Relaxed structures: Pm-3m VRh3(110) on I-4 BAsO4(100)

3 cells of VRh3(110) on 2 of BAsO4(100), with [1-11] along [001]; the film is strained by +4.2% and −3.7% in the plane and +0.5% along its normal. The learned potential PET-MAD placed the film on the substrate, for up to three pairs of terminations. DFT then relaxed up to 6 Å on each side of the interface, with the rest of the substrate held and the rest of the film rigid, and the same atoms of each slab alone.

The interface (18 As, 18 B, 72 O, 45 Rh and 15 V atoms), relaxed in r2SCAN+rVV10:
168
Lattice="0 6.8046 0 -8.8945 0 0 0 0 48" pbc="T T F"
O -5.938 4.058 7.308
O -1.49 4.058 7.308
O -7.971 5.933 7.999
O -3.524 5.933 7.999
As -6.614 4.945 8.447
As -2.167 4.945 8.447
B -8.757 6.535 8.943
B -4.31 6.535 8.943
O -5.6 6.198 9.192
O -1.153 6.198 9.192
O -8.195 0.785 9.651
O -3.748 0.785 9.651
O -7.348 4.258 9.847
O -2.9 4.258 9.847
O -5.695 2.603 10.128
O -1.248 2.603 10.128
B -6.681 3.441 10.831
B -2.234 3.441 10.831
As -4.477 1.728 10.879
As -0.03 1.728 10.879
O -7.686 2.638 11.562
O -3.239 2.638 11.562
O -5.947 4.206 11.855
O -1.5 4.206 11.855
O -5.18 0.8 12.097
O -0.732 0.8 12.097
O -7.902 6.006 12.362
O -3.455 6.006 12.362
B -4.447 0 13.089
B 0 0 13.089
As -6.671 5.103 13.089
As -2.224 5.103 13.089
O -5.439 6.006 13.822
O -0.992 6.006 13.822
O -8.161 0.798 14.081
O -3.714 0.798 14.081
O -7.404 4.2 14.32
O -2.957 4.2 14.32
O -5.679 2.604 14.579
O -1.232 2.604 14.579
As -4.447 1.701 15.312
As 0 1.701 15.312
B -6.671 3.402 15.312
B -2.224 3.402 15.312
O -7.663 2.604 16.046
O -3.216 2.604 16.046
O -5.937 4.2 16.305
O -1.49 4.2 16.305
O -5.181 0.798 16.544
O -0.734 0.798 16.544
O -7.902 6.006 16.802
O -3.455 6.006 16.802
B -4.447 0 17.536
B 0 0 17.536
As -6.671 5.103 17.536
As -2.224 5.103 17.536
O -5.439 6.006 18.27
O -0.992 6.006 18.27
O -8.161 0.798 18.528
O -3.714 0.798 18.528
O -7.404 4.2 18.768
O -2.957 4.2 18.768
O -5.679 2.604 19.026
O -1.232 2.604 19.026
As -4.447 1.701 19.76
As 0 1.701 19.76
B -6.671 3.402 19.76
B -2.224 3.402 19.76
O -7.663 2.604 20.493
O -3.216 2.604 20.493
O -5.937 4.2 20.752
O -1.49 4.2 20.752
O -5.181 0.798 20.991
O -0.734 0.798 20.991
O -7.902 6.006 21.25
O -3.455 6.006 21.25
As -6.675 5.098 21.983
As -2.229 5.1 21.98
B -4.449 6.801 21.971
B -0.005 6.795 21.971
O -5.441 6.002 22.703
O -0.997 6.001 22.703
O -3.708 0.809 22.948
O -8.172 0.796 22.962
O -7.407 4.211 23.215
O -2.957 4.213 23.213
O -5.706 2.597 23.459
O -1.26 2.6 23.523
As -4.444 1.729 24.149
As -0.002 1.704 24.175
B -6.678 3.41 24.233
B -2.238 3.446 24.26
O -7.698 2.592 24.929
O -3.266 2.626 24.94
O -6.002 4.157 25.236
O -1.575 4.251 25.244
O -5.179 0.726 25.316
O -0.68 0.724 25.405
O -7.687 6.11 25.792
O -3.228 6.262 25.805
B -4.549 6.512 26.002
B -0.049 6.486 26.06
As -6.773 4.792 26.683
As -2.369 4.922 26.667
O -5.303 5.818 26.92
O -0.815 5.882 27.061
O -6.497 1.852 27.618
O -2.725 2.381 27.785
Rh -7.472 3.484 28.555
Rh -1.568 1.231 28.933
V -6.026 1.11 29.032
V -3.129 3.543 28.986
Rh -4.53 5.807 29.053
V -0.169 5.767 29.062
Rh -5.324 3.508 30.143
Rh -0.743 3.602 30.089
Rh -6.857 5.734 30.083
Rh -3.8 1.243 30.221
Rh -8.273 1.325 30.197
Rh -2.294 5.816 30.195
Rh -3.041 3.512 31.494
V -4.568 5.724 31.535
Rh -6.037 1.209 31.562
V -1.577 1.219 31.552
V -7.513 3.442 31.581
Rh -0.092 5.825 31.571
Rh -8.239 1.24 32.886
Rh -3.797 1.238 32.874
Rh -5.27 3.499 32.858
Rh -0.84 3.508 32.855
Rh -6.766 5.754 32.875
Rh -2.318 5.771 32.879
V -6.023 1.222 34.207
Rh -1.575 1.222 34.207
Rh -7.505 3.49 34.207
V -3.058 3.49 34.207
Rh -4.54 5.758 34.207
V -0.094 5.758 34.207
Rh -8.247 1.222 35.546
Rh -3.8 1.222 35.546
Rh -5.282 3.49 35.546
Rh -0.835 3.491 35.546
Rh -6.765 5.759 35.546
Rh -2.317 5.758 35.546
Rh -6.022 1.219 36.849
Rh -3.057 3.487 36.849
Rh -0.092 5.756 36.849
V -1.576 1.224 36.909
V -7.505 3.492 36.909
V -4.541 5.76 36.909
Rh -8.256 1.222 38.182
Rh -3.789 1.216 38.182
Rh -5.291 3.49 38.182
Rh -0.824 3.484 38.182
Rh -6.753 5.752 38.182
Rh -2.326 5.758 38.182
Rh -1.575 1.218 39.507
Rh -7.504 3.486 39.507
Rh -4.539 5.754 39.507
V -6.021 1.23 39.597
V -3.056 3.498 39.597
V -0.091 5.766 39.597
Rh -8.163 1.202 40.775
Rh -3.88 1.226 40.774
Rh -5.198 3.471 40.775
Rh -0.915 3.495 40.774
Rh -2.233 5.739 40.775
Rh -6.845 5.763 40.774

The strained slab of Pm-3m VRh3(110) alone (45 Rh and 15 V atoms), relaxed in r2SCAN+rVV10:
60
Lattice="0 6.8046 0 -8.8945 0 0 0 0 25.6" pbc="T T F"
Rh -1.552 1.187 6.887
Rh -7.482 3.455 6.887
Rh -4.517 5.723 6.887
V -5.999 1.186 7.06
V -3.034 3.454 7.06
V -0.069 5.723 7.06
Rh -8.216 1.167 8.028
Rh -3.783 1.206 8.028
Rh -5.251 3.435 8.028
Rh -0.819 3.475 8.028
Rh -6.748 5.743 8.028
Rh -2.286 5.704 8.028
Rh -5.999 1.187 9.442
Rh -3.034 3.455 9.442
Rh -0.07 5.723 9.442
V -1.552 1.187 9.464
V -7.482 3.455 9.464
V -4.517 5.723 9.464
Rh -8.214 1.192 10.803
Rh -3.785 1.181 10.803
Rh -0.82 3.449 10.803
Rh -5.249 3.461 10.803
Rh -6.75 5.717 10.803
Rh -2.284 5.729 10.803
V -6 1.186 12.138
Rh -1.552 1.186 12.138
Rh -7.481 3.454 12.138
V -3.035 3.454 12.138
Rh -4.516 5.723 12.138
V -0.07 5.722 12.138
Rh -8.223 1.186 13.477
Rh -3.776 1.187 13.477
Rh -5.259 3.454 13.477
Rh -0.811 3.455 13.477
Rh -6.741 5.723 13.477
Rh -2.294 5.723 13.477
Rh -5.998 1.184 14.78
V -1.552 1.188 14.839
V -7.482 3.457 14.839
Rh -3.034 3.452 14.78
V -4.517 5.725 14.839
Rh -0.069 5.72 14.78
Rh -8.232 1.186 16.113
Rh -3.765 1.18 16.112
Rh -0.8 3.449 16.112
Rh -5.268 3.454 16.113
Rh -6.73 5.717 16.112
Rh -2.303 5.723 16.113
Rh -1.551 1.182 17.438
Rh -7.481 3.45 17.438
Rh -4.516 5.718 17.438
V -5.998 1.194 17.528
V -3.033 3.462 17.528
V -0.068 5.731 17.528
Rh -8.14 1.167 18.706
Rh -3.857 1.191 18.705
Rh -5.175 3.435 18.706
Rh -0.892 3.459 18.705
Rh -6.822 5.727 18.705
Rh -2.21 5.703 18.706

The interface (18 As, 18 B, 72 O, 45 Rh and 15 V atoms), relaxed in r2SCAN+rVV10:
168
Lattice="0 6.8046 0 -8.8945 0 0 0 0 48" pbc="T T F"
O -5.938 4.058 6.775
O -1.49 4.058 6.775
O -7.971 5.933 7.466
O -3.524 5.933 7.466
As -6.614 4.945 7.914
As -2.167 4.945 7.914
B -8.757 6.535 8.41
B -4.31 6.535 8.41
O -5.6 6.198 8.659
O -1.153 6.198 8.659
O -8.195 0.785 9.118
O -3.748 0.785 9.118
O -7.348 4.258 9.314
O -2.9 4.258 9.314
O -5.695 2.603 9.595
O -1.248 2.603 9.595
As -4.477 1.728 10.346
As -0.03 1.728 10.346
B -6.681 3.441 10.298
B -2.234 3.441 10.298
O -7.686 2.638 11.029
O -3.239 2.638 11.029
O -5.947 4.206 11.322
O -1.5 4.206 11.322
O -5.18 0.8 11.564
O -0.732 0.8 11.564
O -7.902 6.006 11.829
O -3.455 6.006 11.829
B -4.447 0 12.556
B 0 0 12.556
As -6.671 5.103 12.556
As -2.224 5.103 12.556
O -5.439 6.006 13.29
O -0.992 6.006 13.29
O -8.161 0.798 13.548
O -3.714 0.798 13.548
O -7.404 4.2 13.788
O -2.957 4.2 13.788
O -5.679 2.604 14.046
O -1.232 2.604 14.046
As -4.447 1.701 14.78
As 0 1.701 14.78
B -6.671 3.402 14.78
B -2.224 3.402 14.78
O -7.663 2.604 15.513
O -3.216 2.604 15.513
O -5.937 4.2 15.772
O -1.49 4.2 15.772
O -5.181 0.798 16.011
O -0.734 0.798 16.011
O -7.902 6.006 16.27
O -3.455 6.006 16.27
B -4.447 0 17.003
B 0 0 17.003
As -6.671 5.103 17.003
As -2.224 5.103 17.003
O -5.439 6.006 17.737
O -0.992 6.006 17.737
O -8.161 0.798 17.995
O -3.714 0.798 17.995
O -7.404 4.2 18.235
O -2.957 4.2 18.235
O -5.679 2.604 18.493
O -1.232 2.604 18.493
As -4.447 1.701 19.227
As 0 1.701 19.227
B -6.671 3.402 19.227
B -2.224 3.402 19.227
O -7.663 2.604 19.961
O -3.216 2.604 19.961
O -5.937 4.2 20.219
O -1.49 4.2 20.219
O -5.181 0.798 20.459
O -0.734 0.798 20.459
O -7.902 6.006 20.717
O -3.455 6.006 20.717
B -8.89 0.007 21.444
B -4.441 0.008 21.439
As -6.662 5.116 21.449
As -2.216 5.114 21.445
O -5.428 6.018 22.172
O -0.986 6.017 22.174
O -8.146 0.828 22.415
O -3.704 0.843 22.399
O -2.941 4.23 22.682
O -7.383 4.266 22.714
O -1.189 2.674 22.941
O -5.638 2.717 22.954
As -8.836 1.78 23.62
As -4.399 1.791 23.602
B -6.637 3.5 23.74
B -2.185 3.473 23.71
O -7.627 2.637 24.408
O -3.181 2.623 24.397
O -1.523 4.26 24.691
O -5.129 0.834 24.814
O -5.968 4.264 24.752
O -0.657 0.849 24.855
O -3.156 6.338 25.122
O -7.634 6.275 25.157
B -4.436 6.617 25.44
B -0.018 6.598 25.49
As -2.29 5.037 26.079
As -6.703 5.075 26.136
O -5.132 5.947 26.427
O -0.781 5.918 26.412
O -2.695 2.628 27.723
O -8.127 0.689 27.859
Rh -3.77 5.22 28.188
Rh -2.094 0.808 28.329
Rh -7.688 5.368 28.288
V -8.803 0.727 29.386
V -2.898 3.097 29.361
Rh -7.399 3.009 29.535
Rh -1.439 5.258 29.538
Rh -4.421 0.585 29.552
V -5.868 5.321 29.626
Rh -5.115 2.899 30.739
Rh -6.633 0.723 30.831
Rh -0.731 2.945 30.792
Rh -3.632 5.163 30.85
Rh -2.204 0.675 30.879
Rh -8.156 5.191 30.875
V -4.395 0.706 32.12
V -7.38 2.985 32.09
Rh -5.88 5.232 32.135
V -1.451 5.274 32.109
Rh -8.869 0.688 32.19
Rh -2.935 2.953 32.173
Rh -6.636 0.688 33.491
Rh -2.196 0.702 33.5
Rh -5.167 2.965 33.458
Rh -0.699 2.954 33.48
Rh -8.104 5.229 33.499
Rh -3.676 5.216 33.504
V -8.858 0.699 34.815
Rh -4.412 0.699 34.815
Rh -7.377 2.967 34.815
V -2.929 2.967 34.815
V -5.893 5.235 34.815
Rh -1.447 5.235 34.815
Rh -6.634 0.69 36.135
Rh -2.189 0.697 36.127
Rh -5.154 2.965 36.127
Rh -0.704 2.958 36.135
Rh -8.119 5.233 36.127
Rh -3.669 5.226 36.135
Rh -8.86 0.699 37.451
V -4.421 0.709 37.523
V -7.386 2.977 37.523
Rh -2.93 2.967 37.451
Rh -5.895 5.235 37.451
V -1.456 5.246 37.523
Rh -2.203 0.65 38.764
Rh -6.623 0.702 38.819
Rh -5.168 2.918 38.764
Rh -0.693 2.97 38.819
Rh -8.133 5.186 38.764
Rh -3.658 5.239 38.819
V -8.809 0.798 40.022
V -2.88 3.066 40.022
V -5.845 5.334 40.022
Rh -4.391 0.701 40.12
Rh -7.356 2.969 40.12
Rh -1.426 5.238 40.12
Rh -1.867 1.305 41.239
Rh -4.832 3.573 41.239
Rh -7.797 5.841 41.239

The strained slab of Pm-3m VRh3(110) alone (45 Rh and 15 V atoms), relaxed in r2SCAN+rVV10:
60
Lattice="0 6.8046 0 -8.8945 0 0 0 0 25.92" pbc="T T F"
Rh -1.977 2.55 6.489
Rh -7.885 0.64 6.576
Rh -4.171 6.03 6.593
Rh -4.472 2.045 7.647
Rh -7.497 4.516 7.692
Rh -1.559 6.709 7.651
V -5.981 0.012 7.82
V -0.063 2.329 7.764
V -2.885 4.438 7.785
Rh -5.196 4.444 8.834
Rh -6.711 2.218 8.928
Rh -2.293 2.176 9.028
Rh -0.79 4.486 8.994
Rh -8.266 6.709 9.034
Rh -3.702 6.737 9.067
V -4.5 2.183 10.264
Rh -0.04 2.22 10.337
V -7.439 4.489 10.28
Rh -3.025 4.463 10.333
Rh -5.983 6.724 10.308
V -1.539 6.753 10.32
Rh -5.253 4.459 11.624
Rh -6.72 2.191 11.653
Rh -2.271 2.193 11.669
Rh -0.794 4.457 11.668
Rh -8.189 6.73 11.669
Rh -3.771 6.722 11.68
Rh -4.498 2.198 12.988
V -0.05 2.198 12.988
Rh -7.463 4.466 12.988
V -3.015 4.466 12.988
V -5.979 6.734 12.988
Rh -1.533 6.734 12.988
Rh -6.72 2.189 14.308
Rh -2.276 2.196 14.301
Rh -5.24 4.464 14.301
Rh -0.79 4.457 14.308
Rh -8.205 6.732 14.301
Rh -3.755 6.725 14.308
Rh -0.052 2.198 15.624
Rh -3.016 4.466 15.624
Rh -5.981 6.734 15.624
V -4.507 2.208 15.697
V -7.472 4.476 15.697
V -1.543 6.745 15.697
Rh -2.289 2.149 16.937
Rh -5.254 4.417 16.937
Rh -8.219 6.685 16.937
Rh -6.709 2.201 16.992
Rh -0.779 4.469 16.992
Rh -3.744 6.738 16.992
V -5.931 0.029 18.195
V -0.001 2.297 18.195
V -2.966 4.565 18.195
Rh -4.477 2.2 18.293
Rh -7.442 4.469 18.293
Rh -1.512 6.737 18.293
Rh -7.883 0.536 19.413
Rh -1.953 2.804 19.413
Rh -4.918 5.072 19.413
